Relaxed structures: amorphous Ge50Sb15Sn5Te30

A learned potential made each cell by melting and quenching, and DFT then relaxed it at 0 K.

A cell of the glass, with its volume free (Ge48Sb14Sn5Te29), relaxed in r2SCAN+rVV10:
96
Lattice="14.1132 0 0 0 14.1132 0 0 0 14.1132" pbc="T T T"
Ge 10.42 11.453 0.175
Sn 10.11 0.081 0.335
Ge 11.594 6.735 0.329
Ge 4.224 10.06 0.338
Ge 9.253 7.488 0.393
Ge 8.563 9.86 0.597
Ge 3.974 0.974 0.839
Te 6.696 13.636 0.866
Te 5.712 6.854 0.969
Te 1.594 2.907 1.08
Te 11.044 4.248 1.234
Sn 14.103 12.08 1.436
Te 5.509 3.136 1.706
Ge 13.165 8.031 1.821
Ge 8.109 6.623 2.377
Sb 3.239 6.71 2.463
Ge 5.003 10.109 2.77
Ge 3.231 3.986 2.946
Sb 7.68 10.529 3.036
Sb 9.02 4.19 3.201
Sn 10.774 11.531 3.198
Te 10.003 0.365 3.25
Te 0.225 5.9 3.464
Te 11.036 8.535 3.475
Sb 7.25 13.509 3.602
Te 4.174 12.36 3.898
Te 0.801 9.947 4.073
Te 0.283 14.106 4.061
Ge 4.934 8.033 4.174
Ge 7.435 8.081 4.242
Sb 12.99 3.534 4.272
Ge 13.112 11.848 4.605
Sb 10.829 5.281 5.267
Sn 13.011 7.585 5.448
Sb 3.892 1.506 5.744
Te 6.598 4.826 5.771
Sb 2.986 4.249 5.989
Ge 1.614 0.121 6.348
Ge 8.347 6.907 6.267
Te 9.68 11.263 6.304
Ge 4.52 8.889 6.416
Ge 4.339 11.389 6.352
Ge 0.406 3.664 6.516
Ge 11.98 12.572 6.822
Te 8.261 1.31 6.963
Sb 0.491 9.964 7.055
Sb 11.64 1.306 7.331
Te 2.349 7.847 7.423
Ge 2.193 12.04 7.399
Ge 11.116 4.01 7.62
Ge 6.445 7.89 7.642
Ge 0.153 1.532 7.715
Ge 5.77 12.815 7.812
Ge 8.298 12.92 7.869
Te 13.36 5.458 8.093
Ge 4.752 1.027 8.22
Ge 5.83 5.555 8.198
Te 3.562 4.438 8.854
Te 10.188 8.263 8.93
Ge 6.848 1.903 9.14
Te 13.091 11.763 9.142
Sb 7.647 9.532 9.329
Ge 9.672 4.5 9.551
Ge 7.247 4.252 9.694
Ge 2.57 12.45 9.85
Ge 3.08 0.717 10.004
Ge 11.284 0.8 9.976
Te 5.019 11.462 9.977
Ge 0.748 1.393 10.099
Ge 9.377 13.386 10.12
Te 0.629 3.919 10.677
Ge 10.223 6.458 10.87
Sn 12.339 9.36 10.932
Te 1.378 9.177 11.006
Ge 7.511 0.496 11.121
Ge 10.512 2.828 11.118
Te 4.518 7.099 11.248
Ge 13.244 13.849 11.189
Te 9.8 11.242 11.544
Ge 6.792 8.376 11.591
Ge 0.996 11.751 11.685
Ge 12.418 6.498 12.054
Ge 5.677 13.186 12.142
Te 4.243 1.663 12.227
Ge 7.113 4.487 12.162
Ge 8.315 6.645 12.396
Sb 12.594 3.805 12.514
Sb 8.564 2.296 12.887
Ge 2.955 8.391 12.931
Ge 2.538 4.145 13
Sb 6.557 10.569 13.122
Ge 5.053 4.722 13.564
Te 12.679 10.059 13.891
Te 2.577 12.139 13.94
Te 13.101 0.289 14.009
Te 1.461 6.517 13.985

A cell of the glass, with its volume free (Ge52Sb16Sn5Te31), relaxed in r2SCAN+rVV10:
104
Lattice="14.5346 0 0 0 14.5346 0 0 0 14.5346" pbc="T T T"
Ge 12.667 6.354 0.168
Ge 5.992 0.786 0.331
Te 0.456 2.935 0.352
Sb 3.973 11.331 0.562
Te 14.407 8.215 0.686
Sb 8.472 7.369 0.873
Ge 8.188 11.098 0.875
Ge 9.097 13.397 1.004
Ge 12.659 10.12 1.088
Sb 4.501 2.797 1.212
Ge 11.086 2.116 1.926
Te 2.795 0.163 2.003
Ge 8.988 3.402 2.014
Sb 10.126 9.524 1.96
Ge 7.357 0.111 2.202
Ge 6.07 11.001 2.249
Ge 11.957 5.66 2.435
Ge 13.524 13.864 2.416
Ge 9.546 5.728 2.645
Te 1.788 5.396 2.942
Ge 13.742 11.46 2.862
Sb 10.881 14.159 2.855
Te 1.659 10.731 3.058
Ge 12.489 3.473 3.485
Ge 6.176 13.043 3.557
Sb 7.232 2.332 3.672
Sb 6.21 8.796 3.806
Ge 1.714 1.575 3.967
Ge 0.353 3.608 4.213
Ge 3.911 13.706 4.33
Te 12.561 7.222 4.434
Sn 0.982 7.976 4.43
Ge 11.027 9.408 4.543
Ge 8.949 6.484 4.949
Te 14.478 14.337 4.91
Ge 12.636 11.225 5.125
Te 6.712 5.17 5.191
Te 3.907 8.384 5.429
Ge 7.711 12.614 5.395
Ge 9.824 14.02 5.37
Te 3.866 1.604 5.452
Sn 3.56 5.428 5.485
Ge 9.037 1.842 5.64
Ge 11.17 3.163 5.597
Ge 7.424 10.177 5.792
Sn 2.065 12.059 5.799
Ge 9.321 8.679 6.112
Ge 10.377 5.275 6.594
Te 14.234 9.875 6.674
Ge 0.607 3.546 6.752
Ge 11.637 12.945 6.751
Te 1.094 6.132 7.031
Te 6.429 13.862 7.32
Sb 12.726 2.788 7.723
Ge 7.88 2.606 7.751
Sn 6.316 6.608 7.92
Ge 4.625 11.934 7.866
Ge 13.008 0.106 8.129
Te 12.09 6.606 8.098
Te 9.806 11.754 8.144
Ge 8.515 4.941 8.249
Te 6.412 9.969 8.181
Te 1.114 14.149 8.181
Ge 2.287 2.135 8.294
Ge 5.445 2.044 8.456
Te 4.411 4.546 8.805
Sb 9.841 8.142 8.796
Ge 13.426 11.428 8.881
Te 9.568 1.713 9.577
Ge 10.953 4.134 9.575
Te 2.67 8.735 9.622
Ge 11.592 9.911 9.875
Ge 0.449 9.995 10.373
Ge 4.797 12.282 10.374
Te 0.745 2.559 10.573
Te 12.701 13.941 10.69
Ge 8.11 4.846 10.755
Sb 9.891 13.334 10.917
Te 6.866 7.274 10.998
Sb 0.77 5.354 11.116
Te 5.817 1.5 11.157
Te 13.316 8.164 11.165
Ge 3.694 10.315 11.405
Ge 5.546 4.893 11.527
Sb 3.476 14.291 11.694
Te 6.942 12.351 12.037
Sb 11.854 3.136 12.128
Sb 10.412 10.738 12.152
Te 1.524 11.325 12.437
Ge 9.784 4.783 12.627
Te 2.914 5.578 12.953
Ge 7.664 9.896 13.141
Ge 7.662 1.472 13.234
Sn 2.915 2.674 13.239
Ge 13.736 4.627 13.225
Sb 10.524 7.229 13.334
Ge 9.663 14.513 13.4
Te 4.931 9.153 13.525
Te 12.634 11.763 13.571
Ge 5.03 13.365 13.696
Ge 11.561 1.386 14.134
Ge 8.284 3.629 14.197
Sb 13.969 0.22 14.351
Te 6.142 5.061 14.492

A cell of the glass, with its volume free (Ge48Sb14Sn5Te29), relaxed in r2SCAN+rVV10:
96
Lattice="14.1091 0 0 0 14.1091 0 0 0 14.1091" pbc="T T T"
Sb 5.734 3.533 0.005
Sb 1.983 10.019 0.202
Ge 5.841 13.455 0.278
Ge 0.187 6.037 0.362
Ge 6.576 8.685 0.508
Te 4.279 5.946 0.645
Sb 11.526 6.529 0.657
Ge 4.254 1.432 0.766
Ge 8.399 14.014 0.894
Ge 0.623 3.752 1.242
Ge 4.375 9.55 1.514
Te 1.319 12.741 1.489
Ge 9.996 10.194 1.731
Te 8.223 2.239 2.144
Ge 5.155 11.869 2.094
Te 12.265 0.523 2.155
Ge 8.375 8.347 2.262
Ge 0.015 9.415 2.387
Sb 12.34 3.278 2.478
Ge 9.168 12.385 2.618
Te 0.035 6.753 2.942
Sb 9.623 6.142 3.034
Ge 3.308 13.068 3.149
Ge 3.632 1.498 3.171
Ge 2.05 3.458 3.237
Ge 7.072 11.696 3.623
Ge 3.578 8.604 3.707
Te 11.828 10.03 3.738
Sb 6.138 4.87 3.832
Sb 3.375 5.888 3.914
Ge 0.615 0.458 4.247
Ge 7.451 9.362 4.289
Ge 1.495 9.748 4.419
Ge 8.816 1.329 4.51
Ge 10.157 13.352 4.68
Ge 5.175 2.56 4.792
Ge 10.896 7.769 4.792
Te 0.199 3.054 5.042
Ge 2.777 11.789 5.177
Ge 5.324 8.935 5.344
Ge 12.565 13.558 5.337
Ge 6.774 1.009 5.835
Ge 6.588 12.686 5.798
Te 9.715 3.286 5.977
Sb 7.438 5.697 6.281
Te 9.139 8.998 6.291
Te 12.798 7.005 6.418
Ge 4.787 11.086 6.41
Ge 0.322 9.098 6.519
Te 2.113 13.921 6.556
Sb 3.014 5.998 6.782
Te 12.702 11.172 6.841
Ge 5.37 7.188 6.994
Te 8.93 12.533 6.968
Sb 3.923 3.263 7.063
Te 12.206 1.236 7.265
Ge 8.063 1.996 7.75
Ge 6.396 3.831 7.921
Ge 1.926 8.821 8.44
Te 14.047 4.537 8.583
Sn 0.293 0.417 8.929
Sb 4.017 10.653 8.942
Ge 1.828 2.729 9.167
Ge 5.352 8.332 9.153
Ge 13.558 11.951 9.177
Sn 10.175 1.517 9.613
Ge 0.996 6.769 9.624
Te 10.203 4.57 9.819
Te 6.012 12.687 9.995
Te 7.828 8.715 10.069
Te 11.151 12.112 10.144
Ge 6.125 4.675 10.201
Ge 0.649 10.068 10.27
Te 13.06 8.101 10.644
Ge 4.841 6.679 10.937
Ge 8.232 11.387 11.023
Te 12.829 1.491 11.269
Ge 2.527 6.015 11.417
Te 2.361 13.445 11.442
Te 4.818 2.719 11.474
Sn 12.765 4.4 11.505
Ge 2.248 3.531 11.561
Te 8.38 0.741 11.737
Sb 8.248 4.381 11.862
Te 4.114 9.901 12.253
Ge 0.723 11.548 12.342
Ge 4.702 12.47 12.306
Sn 7.104 7.157 12.445
Te 10.126 7.741 12.568
Sn 12.148 12.247 12.79
Sb 10.632 0.605 13.618
Ge 2.173 7.17 13.561
Te 7.737 10.944 13.651
Te 1.684 1.912 13.76
Te 10.953 3.757 13.964
Sb 11.822 9.573 14.011

A cell of the glass, with its volume free (Ge52Sb16Sn5Te31), relaxed in r2SCAN+rVV10:
104
Lattice="14.4398 0 0 0 14.4398 0 0 0 14.4398" pbc="T T T"
Ge 13.742 6.76 0.025
Te 10.723 11.599 0.017
Te 1.094 10.816 0.119
Ge 5.491 6.382 0.334
Ge 8.049 12.326 0.307
Te 1.802 0.424 0.485
Ge 13.484 0.369 0.49
Te 5.66 14.365 0.649
Ge 9.674 5.072 0.719
Ge 11.265 7.034 0.747
Ge 1.278 8.17 0.771
Ge 13.03 2.802 1.09
Ge 7.104 10.366 1.53
Te 2.213 4.38 1.655
Te 10.264 0.564 1.928
Ge 4.65 10.544 1.94
Te 6.79 3.086 2.256
Ge 11.936 12.535 2.334
Te 12.861 9.799 2.456
Sn 1.06 12.751 2.51
Ge 1.435 1.958 2.77
Ge 5.444 6.619 2.783
Ge 8.759 4.651 2.979
Ge 10.91 8.132 2.967
Sb 8.057 13.568 3.03
Ge 1.621 8.061 3.206
Ge 4.058 8.571 3.342
Sb 12.802 4.222 3.407
Te 3.828 12.543 3.415
Ge 0.792 5.717 3.594
Sb 8.564 9.33 3.62
Ge 7.679 6.767 3.701
Te 3.803 1.73 4.222
Sn 4.564 4.523 4.233
Te 10.129 12.124 4.383
Sb 10.059 2.902 4.533
Sb 0.427 10.081 4.544
Sb 7.533 1.531 4.785
Te 12.719 0.232 4.946
Sb 11.876 6.765 5.102
Ge 13.966 2.581 5.35
Ge 4.884 9.457 5.529
Te 6.314 11.715 5.464
Te 2.283 5.566 5.78
Ge 7.591 6.525 6.139
Te 13.392 8.748 6.529
Sn 2.111 2.413 6.595
Te 6.142 4.38 6.582
Te 2.697 10.101 6.833
Te 1.589 13.876 6.772
Ge 10.281 3.881 7.018
Ge 9.915 6.313 6.991
Sb 10.136 9.97 6.97
Ge 11.462 14.249 7.224
Te 8.778 0.195 7.299
Ge 6.287 8.328 7.252
Ge 12.669 3.269 7.397
Ge 3.781 12.527 7.685
Sb 7.482 10.707 7.944
Ge 11.308 12.003 8.309
Te 13.743 5.398 8.511
Ge 8.99 2.487 8.65
Sb 4.018 7.738 8.661
Ge 12.662 1.251 8.803
Te 13.803 11.381 8.929
Te 5.053 1.368 9.002
Sb 10.753 8.022 9.056
Sn 0.499 14.285 9.494
Sb 6.698 3.523 9.738
Te 1.824 2.808 9.949
Sb 8.083 8.298 10.117
Ge 10.734 1.802 10.217
Te 2.967 12.005 10.316
Sb 4.952 9.963 10.376
Te 4.8 5.893 10.71
Ge 10.633 12.103 10.748
Te 1.216 8.188 10.916
Ge 13.247 5.105 11.051
Te 7.501 14.151 11.247
Sn 3.42 0.956 11.478
Ge 11.904 9.05 11.482
Ge 8.812 10.519 11.506
Sb 13.045 11.446 11.715
Ge 10.231 14.357 11.699
Te 9.104 6.21 11.816
Ge 11.786 3.3 11.852
Ge 2.464 6.058 11.852
Ge 0.879 4.187 11.973
Ge 13.481 7.328 12.083
Te 13.247 0.976 12.305
Ge 6.649 3.232 12.5
Ge 6.959 11.847 12.482
Ge 4.204 9.19 12.82
Ge 4.638 13.036 12.883
Te 4.192 3.169 13.28
Ge 7.348 1.129 13.498
Sb 10.139 8.9 13.469
Ge 7.552 5.163 13.768
Ge 9.763 1.053 13.897
Ge 3.233 7.171 13.871
Te 6.626 8.655 13.949
Ge 10.972 3.224 14.158
Ge 3.671 11.122 14.201
Ge 0.135 4.366 14.384

A cell of the glass, with its volume free (Ge48Sb14Sn5Te29), relaxed in r2SCAN+rVV10:
96
Lattice="14.0348 0 0 0 14.0348 0 0 0 14.0348" pbc="T T T"
Ge 13.106 6.787 0.145
Ge 8.396 10.156 0.076
Ge 13.045 3.157 0.236
Te 6.031 13.555 0.472
Te 2.259 0.656 0.57
Ge 1.776 8.961 0.571
Te 2.821 5.054 0.729
Ge 6.785 5.827 0.759
Te 12.33 13.651 0.867
Ge 0.268 4.945 1.307
Ge 8.945 4.566 1.431
Ge 9.377 2.151 1.453
Te 11.255 10.371 1.478
Sb 3.676 10.725 1.594
Ge 6.468 11.284 1.722
Te 8.557 7.988 1.797
Ge 11.766 1.991 1.94
Ge 12.257 8.08 2.133
Te 0.637 8.665 3.087
Sb 3.497 6.226 3.275
Te 5.803 2.9 3.542
Ge 13.468 4.889 3.693
Te 2.678 12.332 3.703
Sn 13.295 13.324 3.741
Sb 8.424 1.234 3.81
Ge 9.536 5.184 3.809
Te 1.939 2.302 3.922
Sn 9.582 10.407 3.887
Ge 11.619 6.525 4
Ge 12.371 2.696 4.205
Te 6.712 12.221 4.246
Sb 7.412 6.754 4.371
Te 10.456 13.186 4.459
Ge 0.212 10.835 4.746
Ge 1.703 4.894 4.75
Ge 5.357 5.09 4.917
Ge 4.228 1.172 4.982
Ge 10.042 3.051 5.016
Te 4.094 8.741 5.078
Ge 4.519 11.418 5.379
Ge 13.992 1.38 5.605
Te 11.78 10.183 5.862
Sb 11.634 7.282 6.609
Te 0.481 7.371 6.764
Ge 1.188 9.901 7.048
Ge 3.896 2.579 7.066
Ge 2.124 4.292 7.111
Sb 7.588 7.659 7.197
Te 7.342 10.518 7.383
Ge 13.991 3.111 7.521
Ge 10.099 3.255 7.536
Ge 4.775 7.856 7.525
Ge 4.552 12.235 7.742
Te 1.878 13.148 7.697
Ge 12.144 4.747 7.77
Te 12.116 13.933 7.994
Sb 7.959 4.687 8.209
Ge 3.563 9.956 8.174
Ge 5.761 3.222 8.513
Sb 2.827 6.296 8.769
Sb 11.029 11.307 8.753
Ge 2.677 1.327 8.856
Te 7.97 13.656 8.941
Ge 10.158 1.284 9.075
Te 13.607 10.213 9.285
Ge 0.477 2.087 9.725
Te 9.869 8.437 9.83
Ge 7.596 9.832 9.951
Ge 6.374 1.447 10.084
Ge 12.64 5.588 10.177
Te 4.692 4.771 10.342
Te 3.088 9.986 10.727
Sn 1.175 12.31 10.661
Te 4.14 0.332 10.85
Ge 13.128 0.294 10.923
Ge 8.456 4.556 10.852
Ge 5.793 8.211 10.855
Te 0.698 4.282 11.159
Ge 10.859 4.29 11.3
Ge 8.103 11.961 11.258
Ge 11.076 1.789 11.368
Te 10.794 12.015 11.57
Sn 2.208 7.322 11.721
Sb 13.284 7.896 11.669
Ge 7.555 2.505 11.95
Sb 7.548 6.598 12.265
Ge 5.593 12.075 12.31
Sn 3.265 2.743 12.659
Sb 9.925 8.071 12.688
Sb 9.231 0.776 13.133
Ge 13.962 1.005 13.29
Te 5.747 9.414 13.297
Te 0.474 11.072 13.49
Ge 2.955 12.317 13.516
Te 5.878 3.139 13.825
Sb 11.098 5.016 13.821

A cell of the glass, with its volume free (Ge52Sb16Sn5Te31), relaxed in r2SCAN+rVV10:
104
Lattice="14.4155 0 0 0 14.4155 0 0 0 14.4155" pbc="T T T"
Sb 11.384 5.22 0.039
Ge 4.256 7.599 0.056
Sb 12.04 0.428 0.353
Ge 1.775 0.461 0.549
Te 6.19 1.932 0.704
Ge 4.61 4.021 0.691
Ge 11.653 10.832 0.881
Sb 0.329 4.048 1.085
Ge 5.897 6.096 1.133
Ge 7.963 8.977 1.107
Ge 14.16 11.214 1.323
Sb 5.525 12.207 1.399
Ge 14.208 13.686 1.361
Te 10.555 8.418 1.635
Te 2.286 8.279 1.685
Sb 9.807 12.847 1.706
Sb 12.164 2.779 2.015
Ge 2.7 3.562 2.234
Ge 2.9 1.153 2.598
Ge 5.219 0.261 2.698
Te 8.849 1.877 2.888
Sn 13.616 6.837 2.879
Te 7.876 11.066 2.879
Ge 6.337 6.654 3.547
Sb 0.887 10.966 3.804
Ge 14.253 13.48 3.847
Sn 9.088 6.801 4.012
Te 5.074 8.9 4.039
Te 12.866 9.544 4.229
Ge 6.847 1.201 4.366
Ge 11.068 1.713 4.428
Ge 2.859 4.368 4.536
Te 11.661 13.42 4.579
Ge 1.929 0.303 4.695
Te 11.725 5.336 4.669
Ge 5.139 5.083 5.066
Te 1.173 6.34 5.104
Te 3.712 12.83 5.146
Te 9.55 9.344 5.361
Te 13.646 2.479 5.471
Te 7.531 13.504 5.825
Ge 6.155 3.005 5.874
Sn 3.008 8.58 6.183
Sb 2.174 2.451 6.354
Ge 11.839 8.703 6.635
Ge 9.946 2.184 6.786
Ge 13.438 4.865 6.784
Sb 6.989 9.876 6.887
Te 8.789 6.157 7.006
Ge 4.573 6.505 6.973
Ge 4.571 1.694 7.189
Ge 8.043 3.665 7.302
Te 0.011 12.102 7.478
Sb 13.073 0.448 7.598
Ge 12.012 11.044 7.62
Ge 4.747 13.661 7.579
Ge 8.983 0.117 7.75
Ge 6.615 7.441 7.974
Te 4.521 10.456 8.538
Ge 10.217 12.54 8.538
Te 11.646 3.108 8.598
Te 3.28 5.102 8.801
Te 1.302 8.002 9.012
Sb 0.809 1.442 9.24
Sn 12.791 6.863 9.183
Sb 8.781 10.375 9.173
Te 2.462 13.597 9.179
Ge 4.629 2.892 9.295
Ge 0.661 10.76 9.849
Ge 7.787 0.721 9.868
Sb 7.179 3.388 9.87
Te 12.407 9.835 10.083
Ge 6.474 11.147 10.25
Ge 5.96 7.486 10.442
Sb 5.637 13.696 10.406
Te 9.978 6.467 10.518
Ge 11.22 13.418 10.639
Ge 3.368 7.744 10.719
Ge 13.445 0.18 10.918
Ge 10.01 3.753 10.924
Te 14.208 4.861 10.992
Sb 3.273 2.123 11.559
Ge 6.309 5.331 11.72
Te 9.564 0.647 11.774
Ge 6.545 9.384 11.971
Te 2.903 10.091 12.174
Te 0.111 12.587 12.183
Ge 12.13 3.82 12.277
Sn 11.802 11.566 12.552
Ge 4.206 4.333 12.667
Ge 2.959 6.417 12.736
Ge 5.238 0.618 12.811
Ge 13.287 1.716 12.818
Sb 8.93 9.813 13.046
Ge 9.805 7.219 13.118
Te 13.594 8.151 13.156
Ge 0.615 5.951 13.316
Ge 1.15 2.381 13.508
Ge 7.655 5.978 13.708
Te 3.441 13.296 13.721
Ge 5.02 9.859 13.844
Te 9.038 3.722 13.964
Te 7.613 13.064 14.032
Ge 1.045 9.629 14.226
